Relaxed surfaces of PrTiN2 (R-3m)

Miller indices refer to the conventional cell with roughly a = 3.2 Å, c = 16.9 Å. A slab's termination, or an adsorbate's site, needn't be the most stable one. Unless it was free, the lattice is the bulk crystal's, which may come from another functional.

A (10-14) slab (8 N, 4 Pr and 4 Ti atoms), relaxed in r2SCAN with the first 8 atoms held:
16
Lattice="3.246 0 0 0 6.7703 0 0 0 22.9209" pbc="T T F"
N 1.623 5.604 10.121
Ti 0 0.273 10.29
Pr 0 3.658 10.29
N 1.623 1.711 10.459
N 0 0.39 12.462
Ti 1.623 1.829 12.631
Pr 1.623 5.214 12.631
N 0 3.267 12.8
Pr 1.623 2.052 7.866
N 0 4.102 7.884
N 0 0.168 8.128
Ti 1.623 5.493 8.204
Ti 0 3.379 14.717
N 1.623 1.933 14.793
N 1.623 4.769 15.037
Pr 0 0.05 15.055

A (10-14) slab (8 N, 4 Pr and 4 Ti atoms), relaxed in r2SCAN with the first 8 atoms held:
16
Lattice="3.246 0 0 0 6.7703 0 0 0 22.9209" pbc="T T F"
Pr 1.623 2.052 6.616
N 0 4.102 6.634
N 0 0.168 6.878
Ti 1.623 5.493 6.954
N 1.623 5.604 8.871
Ti 0 0.273 9.04
Pr 0 3.658 9.04
N 1.623 1.711 9.209
Pr 1.623 5.285 11.35
N 0 0.415 11.385
Ti 1.623 1.788 11.398
N 0 3.289 11.582
Ti 0 3.409 13.464
N 1.623 1.973 13.587
N 1.623 4.827 13.773
Pr 0 0.083 13.882

A (10-14) slab with H added as an adsorbate (1 H, 16 N, 8 Pr and 8 Ti atoms), relaxed in r2SCAN with the first 16 atoms held:
33
Lattice="6.4921 0 0 0 6.7703 0 0 0 22.9209" pbc="T T F"
Pr 1.623 2.052 6.616
Pr 4.869 2.052 6.616
N 0 4.102 6.634
N 3.246 4.102 6.634
N 0 0.168 6.878
N 3.246 0.168 6.878
Ti 1.623 5.493 6.954
Ti 4.869 5.493 6.954
N 1.623 5.604 8.871
N 4.869 5.604 8.871
Ti 0 0.273 9.04
Ti 3.246 0.273 9.04
Pr 0 3.658 9.04
Pr 3.246 3.658 9.04
N 1.623 1.711 9.209
N 4.869 1.711 9.209
N 0.007 0.418 11.398
N 3.239 0.418 11.398
Ti 1.623 1.763 11.448
Pr 1.623 5.31 11.388
Pr 4.869 5.318 11.372
Ti 4.869 1.78 11.465
N 0.004 3.298 11.583
N 3.242 3.298 11.583
N 4.869 1.96 13.483
Ti 3.263 3.393 13.455
Ti 6.476 3.393 13.455
N 1.623 1.919 13.581
N 4.869 4.762 13.724
N 1.623 4.831 13.791
Pr 3.281 0.046 14.105
Pr 6.457 0.046 14.105
H 4.869 0.177 15.77

A (10-14) slab with H added as an adsorbate (1 H, 16 N, 8 Pr and 8 Ti atoms), relaxed in r2SCAN with the first 16 atoms held:
33
Lattice="6.4921 0 0 0 6.7703 0 0 0 22.9209" pbc="T T F"
Pr 1.623 2.052 6.616
Pr 4.869 2.052 6.616
N 0 4.102 6.634
N 3.246 4.102 6.634
N 0 0.168 6.878
N 3.246 0.168 6.878
Ti 1.623 5.493 6.954
Ti 4.869 5.493 6.954
N 1.623 5.604 8.871
N 4.869 5.604 8.871
Ti 0 0.273 9.04
Ti 3.246 0.273 9.04
Pr 0 3.658 9.04
Pr 3.246 3.658 9.04
N 1.623 1.711 9.209
N 4.869 1.711 9.209
N 0.001 0.405 11.331
N 3.244 0.405 11.332
Ti 4.869 1.754 11.306
Pr 4.869 5.285 11.337
Ti 1.623 1.766 11.373
Pr 1.623 5.271 11.384
N 3.262 3.271 11.561
N 6.476 3.271 11.56
Ti 3.357 3.33 13.432
Ti 6.382 3.329 13.431
N 1.621 1.961 13.581
N 4.869 1.963 13.594
Pr 3.256 0.115 13.816
Pr 6.48 0.113 13.815
N 4.868 4.744 13.758
N 1.622 4.792 13.902
H 1.624 4.646 14.922

A (10-14) slab with N added as an adsorbate (17 N, 8 Pr and 8 Ti atoms), relaxed in r2SCAN with the first 16 atoms held:
33
Lattice="6.4921 0 0 0 6.7703 0 0 0 22.9209" pbc="T T F"
Pr 1.623 2.052 6.616
Pr 4.869 2.052 6.616
N 0 4.102 6.634
N 3.246 4.102 6.634
N 0 0.168 6.878
N 3.246 0.168 6.878
Ti 1.623 5.493 6.954
Ti 4.869 5.493 6.954
N 1.623 5.604 8.871
N 4.869 5.604 8.871
Ti 0 0.273 9.04
Ti 3.246 0.273 9.04
Pr 0 3.658 9.04
Pr 3.246 3.658 9.04
N 1.623 1.711 9.209
N 4.869 1.711 9.209
N 3.26 0.425 11.365
N 6.478 0.425 11.365
Ti 4.869 1.809 11.385
Pr 1.623 5.293 11.383
Pr 4.869 5.311 11.363
Ti 1.623 1.818 11.529
N 3.266 3.316 11.6
N 6.472 3.316 11.6
N 1.623 1.93 13.414
Ti 3.321 3.427 13.536
Ti 6.417 3.427 13.536
N 4.869 1.983 13.581
N 4.869 4.805 13.796
N 1.623 4.854 13.789
Pr 0.018 0.081 13.98
Pr 3.228 0.081 13.98
N 1.623 1.979 14.753

A (10-14) slab with N added as an adsorbate (17 N, 8 Pr and 8 Ti atoms), relaxed in r2SCAN with the first 16 atoms held:
33
Lattice="6.4921 0 0 0 6.7703 0 0 0 22.9209" pbc="T T F"
Pr 1.623 2.052 6.616
Pr 4.869 2.052 6.616
N 0 4.102 6.634
N 3.246 4.102 6.634
N 0 0.168 6.878
N 3.246 0.168 6.878
Ti 1.623 5.493 6.954
Ti 4.869 5.493 6.954
N 1.623 5.604 8.871
N 4.869 5.604 8.871
Ti 0 0.273 9.04
Ti 3.246 0.273 9.04
Pr 0 3.658 9.04
Pr 3.246 3.658 9.04
N 1.623 1.711 9.209
N 4.869 1.711 9.209
Ti 4.867 1.776 11.335
N 0.006 0.396 11.359
N 3.24 0.396 11.36
Ti 1.621 1.748 11.404
Pr 1.623 5.249 11.432
Pr 4.869 5.303 11.362
N 3.275 3.261 11.57
N 6.465 3.26 11.569
Ti 3.369 3.327 13.457
Ti 6.376 3.321 13.454
N 1.619 1.966 13.569
N 4.868 1.955 13.583
N 4.864 4.743 13.738
N 1.622 4.894 13.748
Pr 0.028 0.06 13.983
Pr 3.21 0.062 13.984
N 1.622 5.187 15.034

A (10-14) slab with N added as an adsorbate (17 N, 8 Pr and 8 Ti atoms), relaxed in r2SCAN with the first 16 atoms held:
33
Lattice="6.4921 0 0 0 6.7703 0 0 0 22.9209" pbc="T T F"
Pr 1.623 2.052 6.616
Pr 4.869 2.052 6.616
N 0 4.102 6.634
N 3.246 4.102 6.634
N 0 0.168 6.878
N 3.246 0.168 6.878
Ti 1.623 5.493 6.954
Ti 4.869 5.493 6.954
N 1.623 5.604 8.871
N 4.869 5.604 8.871
Ti 0 0.273 9.04
Ti 3.246 0.273 9.04
Pr 0 3.658 9.04
Pr 3.246 3.658 9.04
N 1.623 1.711 9.209
N 4.869 1.711 9.209
N 0.007 0.422 11.384
N 3.236 0.386 11.397
Ti 4.909 1.801 11.354
Pr 1.617 5.255 11.399
Pr 4.881 5.293 11.365
Ti 1.565 1.792 11.453
N 3.278 3.271 11.564
N 6.463 3.26 11.58
Ti 3.345 3.286 13.436
N 1.665 1.958 13.56
N 4.832 1.979 13.625
Ti 6.371 3.506 13.611
N 4.799 4.785 13.746
N 1.557 4.88 13.668
Pr 3.213 0.083 13.943
Pr 6.488 0.116 13.971
N 1.077 4.784 14.899

A (10-14) slab (16 N, 8 Pr and 8 Ti atoms), relaxed in HSE06+D4 with the first 16 atoms held:
32
Lattice="6.4921 0 0 0 6.7703 0 0 0 22.9209" pbc="T T F"
Pr 1.623 2.052 6.616
Pr 4.869 2.052 6.616
N 0 4.102 6.634
N 3.246 4.102 6.634
N 0 0.168 6.878
N 3.246 0.168 6.878
Ti 1.623 5.493 6.954
Ti 4.869 5.493 6.954
N 1.623 5.604 8.871
N 4.869 5.604 8.871
Ti 0 0.273 9.04
Ti 3.246 0.273 9.04
Pr 0 3.658 9.04
Pr 3.246 3.658 9.04
N 1.623 1.711 9.209
N 4.869 1.711 9.209
N 0 0.405 11.312
N 3.246 0.405 11.312
Ti 1.623 1.769 11.348
Ti 4.869 1.769 11.348
Pr 1.623 5.272 11.303
Pr 4.869 5.272 11.303
N 0 3.276 11.534
N 3.246 3.276 11.534
Ti 0 3.39 13.389
Ti 3.246 3.39 13.389
N 1.623 1.944 13.483
N 4.869 1.944 13.483
N 1.623 4.779 13.706
N 4.869 4.779 13.706
Pr 0 0.063 13.77
Pr 3.246 0.063 13.77

A (10-14) slab with H added as an adsorbate (1 H, 16 N, 8 Pr and 8 Ti atoms), relaxed in HSE06+D4 with the first 16 atoms held:
33
Lattice="6.4921 0 0 0 6.7703 0 0 0 22.9209" pbc="T T F"
Pr 1.623 2.052 6.616
Pr 4.869 2.052 6.616
N 0 4.102 6.634
N 3.246 4.102 6.634
N 0 0.168 6.878
N 3.246 0.168 6.878
Ti 1.623 5.493 6.954
Ti 4.869 5.493 6.954
N 1.623 5.604 8.871
N 4.869 5.604 8.871
Ti 0 0.273 9.04
Ti 3.246 0.273 9.04
Pr 0 3.658 9.04
Pr 3.246 3.658 9.04
N 1.623 1.711 9.209
N 4.869 1.711 9.209
N 0.012 0.41 11.332
N 3.234 0.41 11.332
Pr 1.623 5.297 11.331
Pr 4.869 5.305 11.317
Ti 1.623 1.74 11.408
Ti 4.869 1.767 11.416
N 0.002 3.286 11.539
N 3.244 3.286 11.539
N 4.869 1.953 13.388
Ti 3.269 3.389 13.379
Ti 6.469 3.389 13.379
N 1.623 1.904 13.478
N 4.869 4.729 13.649
N 1.623 4.806 13.712
Pr 3.28 0.034 13.985
Pr 6.458 0.034 13.985
H 4.869 0.17 15.63

A (10-14) slab with N added as an adsorbate (17 N, 8 Pr and 8 Ti atoms), relaxed in HSE06+D4 with the first 16 atoms held:
33
Lattice="6.4921 0 0 0 6.7703 0 0 0 22.9209" pbc="T T F"
Pr 1.623 2.052 6.616
Pr 4.869 2.052 6.616
N 0 4.102 6.634
N 3.246 4.102 6.634
N 0 0.168 6.878
N 3.246 0.168 6.878
Ti 1.623 5.493 6.954
Ti 4.869 5.493 6.954
N 1.623 5.604 8.871
N 4.869 5.604 8.871
Ti 0 0.273 9.04
Ti 3.246 0.273 9.04
Pr 0 3.658 9.04
Pr 3.246 3.658 9.04
N 1.623 1.711 9.209
N 4.869 1.711 9.209
N 3.27 0.413 11.289
N 6.468 0.413 11.289
Ti 4.869 1.782 11.339
Pr 1.623 5.275 11.325
Pr 4.869 5.289 11.31
Ti 1.623 1.795 11.469
N 3.266 3.296 11.555
N 6.472 3.296 11.555
N 1.623 1.893 13.334
Ti 3.318 3.403 13.447
Ti 6.42 3.403 13.447
N 4.869 1.944 13.47
N 4.869 4.748 13.712
N 1.623 4.783 13.714
Pr 0.024 0.055 13.864
Pr 3.222 0.055 13.864
N 1.623 1.865 14.669

A (10-14) slab with N added as an adsorbate (17 N, 8 Pr and 8 Ti atoms), relaxed in HSE06+D4 with the first 16 atoms held:
33
Lattice="6.4921 0 0 0 6.7703 0 0 0 22.9209" pbc="T T F"
Pr 1.623 2.052 6.616
Pr 4.869 2.052 6.616
N 0 4.102 6.634
N 3.246 4.102 6.634
N 0 0.168 6.878
N 3.246 0.168 6.878
Ti 1.623 5.493 6.954
Ti 4.869 5.493 6.954
N 1.623 5.604 8.871
N 4.869 5.604 8.871
Ti 0 0.273 9.04
Ti 3.246 0.273 9.04
Pr 0 3.658 9.04
Pr 3.246 3.658 9.04
N 1.623 1.711 9.209
N 4.869 1.711 9.209
N 0.006 0.388 11.292
N 3.24 0.388 11.293
Ti 4.869 1.754 11.287
Pr 4.869 5.298 11.31
Ti 1.622 1.73 11.357
Pr 1.623 5.234 11.374
N 3.282 3.245 11.523
N 6.457 3.245 11.523
Ti 3.379 3.31 13.37
Ti 6.363 3.307 13.369
N 4.869 1.942 13.469
N 1.621 1.959 13.468
N 4.868 4.692 13.661
N 1.623 4.898 13.672
Pr 0.036 0.044 13.871
Pr 3.208 0.046 13.871
N 1.623 5.236 14.938
